Relaxed surfaces of Nb5Te4 (I4/m)

Miller indices refer to the conventional cell with roughly a = 10.2 Å, c = 3.7 Å. A slab's termination, or an adsorbate's site, needn't be the most stable one. Unless it was free, the lattice is the bulk crystal's, which may come from another functional.

A (210) slab (25 Nb and 20 Te atoms), relaxed in r2SCAN:
45
Lattice="3.709 0 0 0 23.2033 0 0 0 28.761" pbc="T T F"
Te 0 16.38 7.135
Te 0 11.985 7.715
Nb 1.855 14.229 7.712
Nb 1.855 16.107 9.321
Te 1.855 9.053 9.352
Nb 1.855 11.834 9.907
Nb 0 14.016 9.855
Te 1.855 4.837 10.06
Nb 0 7.072 10.08
Te 0 16.434 11.54
Nb 0 9.168 11.646
Te 0 1.938 11.742
Te 0 12.096 12.095
Nb 1.855 14.306 12.071
Nb 1.855 6.951 12.162
Nb 0 4.697 12.252
Nb 1.855 23.15 12.364
Te 0 20.931 12.497
Te 1.855 9.316 13.876
Nb 1.855 2.2 14.004
Nb 0 0 14.38
Te 1.855 5.042 14.401
Nb 0 7.217 14.398
Nb 0 15.987 14.363
Te 1.855 18.161 14.36
Nb 1.855 21.003 14.757
Te 1.855 13.887 14.885
Te 0 2.272 16.264
Nb 1.855 0.054 16.397
Nb 0 18.506 16.509
Nb 1.855 16.253 16.599
Nb 1.855 8.897 16.69
Te 0 11.107 16.666
Te 0 21.265 17.019
Nb 0 14.035 17.115
Te 0 6.769 17.221
Nb 0 16.131 18.68
Te 1.855 18.366 18.701
Nb 0 9.187 18.906
Nb 1.855 11.369 18.854
Nb 1.855 7.096 19.44
Te 1.855 14.15 19.409
Nb 1.855 8.974 21.049
Te 0 11.219 21.046
Te 0 6.823 21.626

A (100) slab (30 Nb and 24 Te atoms), relaxed in r2SCAN:
54
Lattice="7.418 0 0 3.709 10.3768 0 0 0 31.0592" pbc="T T F"
Te 3.789 9.408 6.839
Te 7.438 9.484 7.241
Nb 5.898 0.769 8.428
Nb 1.643 0.772 8.514
Nb 9.579 8.6 9.047
Nb 5.343 8.621 9.112
Te 3.782 2.649 9.289
Te 7.449 2.802 9.697
Nb 7.539 10.222 10.157
Nb 11.047 10.336 10.507
Te 7.463 7.28 10.647
Te 3.711 7.428 11.094
Nb 2.11 1.677 11.44
Nb 5.376 1.821 11.549
Nb 5.827 9.184 12.111
Nb 9.039 9.084 12.247
Te 5.502 4.527 12.453
Te 1.808 4.31 12.592
Te 7.391 0.566 13.295
Nb 7.495 6.381 13.442
Te 3.739 0.644 13.517
Nb 3.548 6.234 13.721
Nb 7.18 3.201 14.285
Nb 3.834 3.341 14.396
Te 5.563 8.059 14.662
Te 9.175 8.097 14.904
Nb 5.642 5.191 15.505
Nb 9.076 5.191 15.505
Te 1.757 2.285 16.105
Te 5.563 2.323 16.347
Nb 3.834 7.042 16.613
Nb 7.18 7.181 16.724
Nb 3.548 4.149 17.288
Te 3.739 9.738 17.492
Nb 7.495 4.001 17.567
Te 7.391 9.816 17.714
Te 9.226 6.073 18.417
Te 5.502 5.856 18.556
Nb 1.621 1.299 18.763
Nb 5.827 1.198 18.899
Nb 5.376 8.561 19.461
Nb 9.528 8.705 19.57
Te 3.711 2.954 19.915
Te 7.463 3.102 20.362
Nb 3.629 0.047 20.502
Nb 0.121 0.16 20.853
Te 7.449 7.58 21.313
Te 3.782 7.733 21.72
Nb 5.343 1.762 21.898
Nb 2.161 1.783 21.963
Nb 9.061 9.61 22.496
Nb 5.898 9.614 22.582
Te 7.438 0.899 23.769
Te 3.789 0.974 24.171

A (120) slab (25 Nb and 20 Te atoms), relaxed in r2SCAN:
45
Lattice="3.709 0 0 0 23.2033 0 0 0 29.9201" pbc="T T F"
Te 0 22.25 6.996
Nb 1.855 0.737 8.424
Nb 1.855 21.542 9.092
Te 0 2.788 9.385
Te 1.855 6.207 9.728
Nb 0 23.192 10.428
Nb 0 8.073 11.015
Te 0 20.289 10.993
Nb 1.855 2.005 11.423
Nb 0 4.814 11.421
Te 1.855 10.109 11.633
Te 0 13.546 11.657
Nb 1.855 22.012 12.349
Nb 1.855 6.743 12.644
Te 0 0.8 13.236
Nb 1.855 15.006 13.209
Te 1.855 3.938 13.428
Nb 0 8.762 13.499
Nb 1.855 12.328 13.577
Te 0 16.816 14.462
Te 1.855 20.138 14.455
Nb 0 5.716 14.637
Nb 0 13.922 14.96
Nb 0 22.128 15.283
Te 1.855 7.706 15.465
Te 0 11.028 15.458
Nb 1.855 15.516 16.343
Nb 0 19.082 16.421
Te 1.855 0.703 16.492
Te 0 3.84 16.684
Nb 1.855 12.838 16.711
Nb 1.855 21.101 17.276
Nb 1.855 5.832 17.571
Te 0 14.298 18.263
Te 1.855 17.735 18.287
Nb 1.855 2.636 18.498
Nb 0 23.029 18.499
Te 0 7.555 18.927
Nb 0 19.77 18.905
Nb 0 4.651 19.492
Te 1.855 21.637 20.193
Te 0 1.853 20.535
Nb 1.855 6.302 20.828
Nb 1.855 3.904 21.496
Te 0 5.594 22.924
